Relaxed structures from a DFT study of Mn on Ga's site at the Ga core of the 30° Shockley partial in GaAs (F-43m)

They can include metastable forms and reference structures, such as a clean host or a free molecule. Learned potentials proposed many of the starting structures, and made any amorphous part.

The defect in the perfect supercell (As288Ga287Mn, charge +2, net moment 2 μB), relaxed in r2SCAN:
576
Lattice="20.8284 -19.6372 0 20.8284 19.6372 0 0 0 16.0337" pbc="T T T"
As 20.829 -17.184 0.001
Ga 23.144 -16.366 0.001
As 16.201 -13.909 0
As 23.142 -13.911 0
Ga 18.516 -13.093 0
Ga 25.457 -13.094 0
As 11.572 -10.637 0
As 18.515 -10.638 0
As 25.455 -10.639 -0.001
Ga 13.887 -9.82 0
Ga 20.829 -9.82 0
Ga 27.771 -9.82 0
As 13.886 -7.365 -0.001
As 20.828 -7.366 -0.001
As 27.762 -7.365 0.001
Ga 9.258 -6.546 0
Ga 16.201 -6.548 0
Ga 23.142 -6.546 -0.001
As 9.257 -4.092 0
As 16.2 -4.093 -0.001
As 23.142 -4.092 -0.001
As 30.087 -4.091 -0.001
As 37.028 -4.094 0.002
Ga 4.63 -3.273 0
Ga 11.572 -3.275 -0.001
Ga 18.514 -3.275 -0.001
Ga 25.456 -3.272 -0.001
Ga 32.4 -3.257 0.002
As 4.629 -0.819 0.001
As 11.571 -0.819 0
As 18.514 -0.82 -0.001
As 25.457 -0.818 -0.001
As 32.396 -0.802 0.007
As 39.344 -0.819 0.002
Ga 0.003 -0.001 0.001
Ga 6.944 -0.001 0
Ga 13.885 -0.003 -0.001
Ga 20.828 -0.002 -0.001
Ga 27.77 0.001 -0.001
Ga 34.715 0.002 0.003
As 6.943 2.454 0
As 13.885 2.453 -0.001
As 20.828 2.453 0
As 27.77 2.455 0
As 34.715 2.458 0.001
Ga 9.258 3.271 -0.001
Ga 23.142 3.272 -0.001
Ga 30.084 3.274 0
Ga 37.031 3.272 0.001
As 9.258 5.727 -0.001
As 23.143 5.726 0
As 30.086 5.729 0
Ga 18.515 6.543 0
Ga 25.457 6.545 0
Ga 32.4 6.545 0
As 18.515 8.998 0
As 25.457 8.999 0
Ga 13.892 9.825 0.003
Ga 20.829 9.817 0.001
Ga 27.771 9.818 0
As 13.896 12.276 0.012
As 20.829 12.271 0.001
As 27.771 12.272 0
Ga 16.206 13.085 0.013
Ga 23.145 13.091 0
As 23.143 15.545 0.001
Ga 18.516 16.364 0.002
Ga 19.673 -16.366 2.005
As 19.672 -13.911 2.005
As 26.614 -13.911 2.004
Ga 15.044 -13.092 2.005
Ga 21.986 -13.094 2.005
As 15.044 -10.637 2.004
As 21.985 -10.639 2.004
As 28.929 -10.637 2.003
Ga 10.415 -9.819 2.004
Ga 17.358 -9.82 2.004
Ga 24.299 -9.82 2.005
As 10.415 -7.365 2.004
As 17.358 -7.365 2.004
As 24.297 -7.366 2.004
As 31.246 -7.362 1.998
Ga 12.729 -6.547 2.004
Ga 19.672 -6.547 2.004
Ga 26.61 -6.544 2.008
Ga 33.566 -6.549 2.007
As 5.786 -4.092 2.005
As 12.728 -4.092 2.004
As 19.672 -4.093 2.003
As 26.613 -4.091 2.003
As 33.556 -4.091 2.005
Ga 8.1 -3.273 2.004
Ga 15.043 -3.275 2.003
Ga 21.985 -3.274 2.003
Ga 28.928 -3.272 2.003
Ga 35.871 -3.273 2.006
As 1.158 -0.819 2.006
As 8.1 -0.819 2.004
As 15.042 -0.82 2.003
As 21.985 -0.82 2.003
As 28.927 -0.817 2.005
As 35.872 -0.818 2.006
Ga 3.473 -0.001 2.005
Ga 10.414 -0.002 2.004
Ga 17.357 -0.003 2.003
Ga 24.299 0 2.003
Ga 31.238 0.007 2.012
Ga 38.187 0 2.006
As 3.472 2.454 2.005
As 10.414 2.454 2.004
As 17.357 2.453 2.003
As 24.299 2.454 2.004
As 31.242 2.46 2.006
As 38.187 2.454 2.005
Ga 5.786 3.271 2.004
Ga 12.727 3.27 2.002
Ga 19.671 3.27 2.003
Ga 26.613 3.273 2.004
Ga 33.558 3.274 2.006
As 12.728 5.727 2.002
As 19.672 5.725 2.004
As 26.614 5.727 2.005
As 33.558 5.729 2.004
Ga 8.1 6.545 2.003
Ga 15.043 6.538 2.003
Ga 21.986 6.544 2.004
Ga 28.928 6.545 2.004
As 15.047 8.994 2.008
As 21.987 8.998 2.005
As 28.929 9 2.004
Ga 10.415 9.82 2
Ga 17.36 9.815 2.005
Ga 24.301 9.818 2.005
As 17.37 12.27 2.014
As 24.3 12.272 2.005
Ga 19.681 13.093 2.007
Ga 26.615 13.091 2.004
As 19.673 15.545 2.006
Ga 21.988 16.365 2.005
As 20.829 -17.184 4.009
Ga 23.143 -16.366 4.009
As 16.201 -13.91 4.009
As 23.143 -13.911 4.008
Ga 18.515 -13.093 4.009
Ga 25.457 -13.093 4.008
As 11.572 -10.637 4.008
As 18.515 -10.638 4.008
As 25.457 -10.639 4.007
Ga 13.887 -9.82 4.008
Ga 20.829 -9.82 4.008
Ga 27.77 -9.82 4.007
As 13.886 -7.365 4.008
As 20.828 -7.366 4.008
As 27.771 -7.365 4.006
Ga 9.257 -6.546 4.008
Ga 16.2 -6.547 4.008
Ga 23.141 -6.546 4.009
Ga 30.086 -6.545 4.004
As 9.257 -4.092 4.008
As 16.2 -4.092 4.008
As 23.143 -4.092 4.007
As 30.086 -4.091 4.007
As 37.029 -4.091 4.01
Ga 4.63 -3.273 4.009
Ga 11.571 -3.274 4.008
Ga 18.514 -3.275 4.007
Ga 25.456 -3.272 4.008
Ga 32.399 -3.271 4.01
As 4.629 -0.819 4.009
As 11.571 -0.82 4.008
As 18.514 -0.82 4.007
As 25.456 -0.818 4.008
As 32.4 -0.817 4.011
As 39.343 -0.819 4.01
Ga 0.001 -0.001 4.01
Ga 6.943 -0.001 4.008
Ga 13.885 -0.003 4.007
Ga 20.828 -0.002 4.007
Ga 27.769 0 4.009
Ga 34.715 0.001 4.01
As 6.943 2.453 4.008
As 13.885 2.453 4.007
As 20.828 2.453 4.008
As 27.771 2.455 4.009
As 34.715 2.455 4.01
Ga 9.256 3.271 4.008
Ga 16.199 3.267 4.007
Ga 23.142 3.271 4.008
Ga 30.084 3.274 4.011
Ga 37.029 3.272 4.009
As 9.257 5.726 4.007
As 16.201 5.723 4.008
As 23.143 5.726 4.008
As 30.086 5.729 4.009
Ga 11.57 6.544 4.007
Ga 18.515 6.541 4.008
Ga 25.457 6.545 4.008
Ga 32.4 6.545 4.009
As 11.571 8.999 4.006
As 18.517 8.996 4.01
As 25.458 8.999 4.009
Ga 13.884 9.816 4.007
Ga 20.831 9.817 4.009
Ga 27.771 9.818 4.008
As 13.889 12.271 4.017
As 20.833 12.271 4.012
As 27.772 12.272 4.008
Ga 16.202 13.092 4.011
Ga 23.147 13.092 4.01
As 23.143 15.545 4.01
Ga 18.515 16.364 4.01
Ga 19.672 -16.366 6.013
As 19.672 -13.911 6.013
As 26.614 -13.911 6.012
Ga 15.044 -13.093 6.013
Ga 21.986 -13.094 6.012
As 15.044 -10.638 6.012
As 21.986 -10.639 6.012
As 28.928 -10.638 6.011
Ga 10.415 -9.82 6.012
Ga 17.358 -9.82 6.012
Ga 24.299 -9.821 6.011
As 10.414 -7.365 6.013
As 17.357 -7.365 6.012
As 24.3 -7.366 6.011
As 31.241 -7.365 6.011
Ga 12.729 -6.547 6.012
Ga 19.671 -6.547 6.012
Ga 26.613 -6.546 6.011
Ga 33.553 -6.544 6.012
As 5.786 -4.092 6.013
As 12.728 -4.093 6.012
As 19.671 -4.092 6.012
As 26.614 -4.092 6.012
As 33.557 -4.091 6.015
Ga 8.1 -3.274 6.013
Ga 15.042 -3.275 6.012
Ga 21.985 -3.274 6.011
Ga 28.927 -3.273 6.012
Ga 35.871 -3.273 6.015
As 1.158 -0.819 6.013
As 8.1 -0.82 6.012
As 15.042 -0.82 6.012
As 21.985 -0.82 6.012
As 28.928 -0.819 6.013
As 35.872 -0.819 6.014
Ga 3.472 -0.001 6.013
Ga 10.414 -0.002 6.012
Ga 17.356 -0.005 6.011
Ga 24.298 0 6.012
Ga 31.241 0 6.014
Ga 38.186 -0.001 6.014
As 3.472 2.453 6.013
As 10.414 2.453 6.012
As 17.358 2.451 6.011
As 24.299 2.454 6.012
As 31.243 2.455 6.014
As 38.186 2.453 6.013
Ga 5.785 3.271 6.012
Ga 12.727 3.27 6.012
Ga 19.671 3.269 6.012
Ga 26.613 3.272 6.012
Ga 33.557 3.273 6.013
As 12.728 5.725 6.011
As 19.672 5.724 6.012
As 26.614 5.726 6.013
As 33.558 5.727 6.013
Ga 8.099 6.544 6.011
Ga 15.041 6.54 6.011
Ga 21.986 6.543 6.013
Ga 28.928 6.545 6.013
As 15.044 8.995 6.01
As 21.987 8.998 6.013
As 28.929 9 6.013
Ga 10.413 9.817 6.011
Ga 17.358 9.816 6.012
Ga 24.301 9.818 6.013
As 17.36 12.271 6.014
As 24.302 12.271 6.013
Ga 19.674 13.092 6.014
Ga 26.616 13.091 6.013
As 19.672 15.545 6.014
Ga 21.987 16.364 6.014
As 20.829 -17.184 8.017
Ga 23.143 -16.366 8.016
As 16.201 -13.911 8.017
As 23.143 -13.912 8.016
Ga 18.515 -13.094 8.016
Ga 25.456 -13.094 8.015
As 11.572 -10.638 8.017
As 18.515 -10.639 8.016
As 25.456 -10.639 8.015
Ga 13.887 -9.82 8.016
Ga 20.829 -9.821 8.015
Ga 27.77 -9.821 8.015
As 13.886 -7.366 8.017
As 20.827 -7.366 8.015
As 27.77 -7.366 8.015
Ga 9.257 -6.547 8.017
Ga 16.2 -6.547 8.016
Ga 23.14 -6.546 8.013
Ga 30.084 -6.547 8.016
As 9.256 -4.093 8.017
As 16.2 -4.093 8.016
As 23.142 -4.092 8.015
As 30.085 -4.092 8.017
As 37.028 -4.093 8.019
Ga 4.629 -3.273 8.017
Ga 11.571 -3.275 8.016
Ga 18.514 -3.275 8.016
Ga 25.455 -3.272 8.015
Ga 32.399 -3.274 8.021
As 4.629 -0.819 8.017
As 11.571 -0.82 8.016
As 18.514 -0.82 8.016
As 25.456 -0.819 8.016
As 32.4 -0.819 8.018
As 39.343 -0.82 8.018
Ga 0.001 -0.001 8.017
Ga 6.943 -0.001 8.016
Ga 13.884 -0.004 8.016
Ga 20.828 -0.002 8.016
Ga 27.769 0 8.016
Ga 34.715 -0.001 8.018
As 6.943 2.453 8.016
As 13.885 2.452 8.016
As 20.828 2.452 8.017
As 27.771 2.454 8.017
As 34.715 2.454 8.017
Ga 9.256 3.271 8.015
Ga 16.199 3.265 8.015
Ga 23.142 3.271 8.016
Ga 30.084 3.272 8.016
Ga 37.029 3.272 8.017
As 9.257 5.726 8.015
As 16.202 5.72 8.013
As 23.143 5.725 8.017
As 30.086 5.727 8.017
Ga 11.57 6.543 8.015
Ga 18.515 6.541 8.016
Ga 25.457 6.544 8.017
Ga 32.4 6.545 8.016
As 11.57 8.998 8.015
As 18.517 8.996 8.015
As 25.457 8.999 8.017
Ga 13.885 9.814 8.013
Ga 20.83 9.816 8.017
Ga 27.771 9.818 8.017
As 13.888 12.268 8.008
As 20.832 12.27 8.016
As 27.771 12.272 8.017
Ga 16.2 13.09 8.018
Ga 23.146 13.092 8.017
As 23.143 15.545 8.018
Ga 18.515 16.363 8.018
Ga 19.673 -16.366 10.021
As 19.672 -13.912 10.021
As 26.613 -13.912 10.019
Ga 15.044 -13.093 10.021
Ga 21.986 -13.094 10.02
As 15.043 -10.638 10.021
As 21.985 -10.639 10.02
As 28.927 -10.639 10.018
Ga 10.414 -9.82 10.021
Ga 17.358 -9.821 10.02
Ga 24.299 -9.821 10.018
As 10.414 -7.365 10.021
As 17.357 -7.366 10.02
As 24.295 -7.366 10.018
As 31.243 -7.365 10.021
Ga 33.564 -6.557 10.018
Ga 12.729 -6.548 10.021
Ga 19.671 -6.547 10.02
Ga 26.607 -6.545 10.013
As 5.785 -4.092 10.021
As 12.728 -4.093 10.021
As 19.671 -4.093 10.02
As 26.612 -4.091 10.02
As 33.556 -4.098 10.027
Ga 8.1 -3.274 10.021
Ga 15.042 -3.276 10.021
Ga 21.985 -3.274 10.02
Ga 28.927 -3.273 10.021
Ga 35.87 -3.276 10.025
As 1.158 -0.819 10.021
As 8.099 -0.82 10.021
As 15.042 -0.82 10.021
As 21.985 -0.82 10.02
As 28.927 -0.818 10.021
As 35.871 -0.821 10.022
Ga 3.473 -0.001 10.021
Ga 10.414 -0.003 10.02
Ga 17.356 -0.004 10.021
Ga 24.299 -0.001 10.021
Ga 31.239 0.001 10.017
Ga 38.186 -0.002 10.022
As 3.472 2.453 10.02
As 10.413 2.452 10.02
As 17.357 2.452 10.021
As 24.299 2.453 10.021
As 31.243 2.457 10.022
As 38.186 2.453 10.021
Ga 5.786 3.271 10.02
Ga 12.727 3.268 10.02
Ga 19.671 3.27 10.02
Ga 26.613 3.272 10.021
Ga 33.557 3.272 10.02
As 12.728 5.724 10.019
As 19.672 5.724 10.021
As 26.614 5.727 10.021
As 33.558 5.727 10.021
Ga 8.099 6.543 10.019
Ga 15.044 6.532 10.017
Ga 21.986 6.543 10.021
Ga 28.928 6.545 10.021
As 15.049 8.986 10.01
As 21.986 8.998 10.022
As 28.928 9 10.021
Ga 10.413 9.817 10.02
Ga 17.359 9.814 10.02
Ga 24.3 9.818 10.021
As 17.365 12.268 10.016
As 24.3 12.271 10.022
Ga 19.678 13.091 10.021
Ga 26.614 13.091 10.021
As 19.671 15.544 10.023
Ga 21.987 16.364 10.022
As 20.829 -17.185 12.025
Ga 23.144 -16.367 12.025
As 16.201 -13.911 12.025
As 23.142 -13.912 12.024
Ga 18.516 -13.094 12.025
Ga 25.457 -13.095 12.023
As 11.572 -10.638 12.025
As 18.515 -10.639 12.025
As 25.454 -10.64 12.023
Ga 13.886 -9.821 12.025
Ga 20.829 -9.821 12.024
Ga 27.769 -9.822 12.021
As 13.886 -7.366 12.025
As 20.828 -7.366 12.024
As 27.756 -7.367 12.018
Ga 30.072 -6.552 12.023
Ga 9.257 -6.547 12.025
Ga 16.2 -6.548 12.025
Ga 23.142 -6.546 12.024
As 9.257 -4.092 12.025
As 16.2 -4.093 12.025
As 23.142 -4.092 12.024
As 30.085 -4.094 12.026
As 37.023 -4.098 12.03
Ga 4.63 -3.273 12.026
Ga 11.571 -3.275 12.025
Ga 18.514 -3.275 12.024
Ga 25.455 -3.273 12.024
Ga 32.4 -3.27 12.032
As 4.628 -0.82 12.025
As 11.571 -0.82 12.025
As 18.514 -0.821 12.025
As 25.456 -0.819 12.024
As 32.398 -0.811 12.024
As 39.343 -0.821 12.026
Ga 0.002 -0.002 12.025
Ga 6.944 -0.002 12.025
Ga 13.885 -0.003 12.025
Ga 20.828 -0.002 12.024
Ga 27.77 0 12.025
Ga 34.715 -0.001 12.025
As 6.943 2.453 12.024
As 13.885 2.453 12.025
As 20.828 2.453 12.025
As 27.77 2.455 12.025
As 34.715 2.455 12.026
Ga 9.257 3.269 12.024
Ga 16.199 3.268 12.025
Ga 23.142 3.271 12.025
Ga 30.084 3.273 12.025
Ga 37.03 3.271 12.025
As 9.257 5.726 12.023
As 16.2 5.724 12.025
As 23.143 5.726 12.025
As 30.085 5.728 12.025
Ga 11.571 6.543 12.023
Ga 18.514 6.543 12.025
Ga 25.456 6.545 12.025
Ga 32.4 6.544 12.025
As 11.573 9.001 12.024
As 18.515 8.997 12.026
As 25.457 8.999 12.026
Ga 13.893 9.815 12.009
Ga 20.829 9.816 12.025
Ga 27.771 9.818 12.025
As 13.887 12.26 12.015
As 20.829 12.271 12.027
As 27.771 12.272 12.025
Ga 16.196 13.08 12.019
Ga 23.144 13.091 12.026
As 23.142 15.544 12.026
Ga 18.512 16.361 12.027
Ga 19.675 -16.366 14.03
As 19.672 -13.911 14.029
As 26.611 -13.913 14.028
Ga 15.044 -13.093 14.029
Ga 21.988 -13.094 14.029
As 15.043 -10.638 14.029
As 21.985 -10.639 14.029
As 28.921 -10.643 14.027
Ga 10.414 -9.82 14.029
Ga 17.358 -9.821 14.029
Ga 24.3 -9.82 14.028
Ga 31.235 -9.815 14.024
As 10.414 -7.365 14.029
As 17.357 -7.366 14.029
As 24.297 -7.365 14.028
As 31.226 -7.364 14.022
Ga 12.729 -6.548 14.029
Ga 19.672 -6.548 14.029
Ga 26.612 -6.545 14.028
Mn 33.557 -6.544 14.029
As 5.786 -4.092 14.03
As 12.728 -4.092 14.029
As 19.671 -4.093 14.029
As 26.613 -4.091 14.028
As 33.551 -4.073 14.041
Ga 8.101 -3.274 14.029
Ga 15.043 -3.276 14.029
Ga 21.985 -3.274 14.028
Ga 28.928 -3.273 14.029
Ga 35.867 -3.269 14.034
As 1.157 -0.82 14.03
As 8.1 -0.819 14.029
As 15.043 -0.82 14.029
As 21.985 -0.82 14.029
As 28.928 -0.818 14.029
As 35.875 -0.811 14.031
Ga 3.473 -0.002 14.03
Ga 10.414 -0.002 14.029
Ga 17.357 -0.004 14.029
Ga 24.299 -0.001 14.028
Ga 31.241 0.001 14.03
Ga 38.193 0.001 14.031
As 3.471 2.453 14.029
As 10.414 2.454 14.029
As 17.358 2.452 14.029
As 24.299 2.454 14.029
As 31.242 2.457 14.03
As 38.187 2.456 14.03
Ga 5.786 3.269 14.029
Ga 12.728 3.27 14.028
Ga 19.671 3.27 14.029
Ga 26.613 3.273 14.029
Ga 33.557 3.272 14.03
As 12.728 5.728 14.028
As 19.672 5.725 14.029
As 26.614 5.727 14.03
As 33.557 5.728 14.03
Ga 8.099 6.538 14.028
Ga 15.043 6.545 14.028
Ga 21.986 6.544 14.029
Ga 28.928 6.545 14.029
As 15.041 9.002 14.026
As 21.986 8.998 14.03
As 28.928 9 14.029
Ga 17.356 9.816 14.03
Ga 24.3 9.818 14.03
As 17.353 12.271 14.031
As 24.3 12.272 14.03
Ga 19.671 13.09 14.031
Ga 26.615 13.091 14.029
As 19.67 15.544 14.031
Ga 21.987 16.363 14.03
Ga 30.08 -6.548 16.026
Ga 16.2 3.269 16.032
As 16.2 5.726 16.032
Ga 11.572 6.547 16.031
As 11.573 9.006 16.029
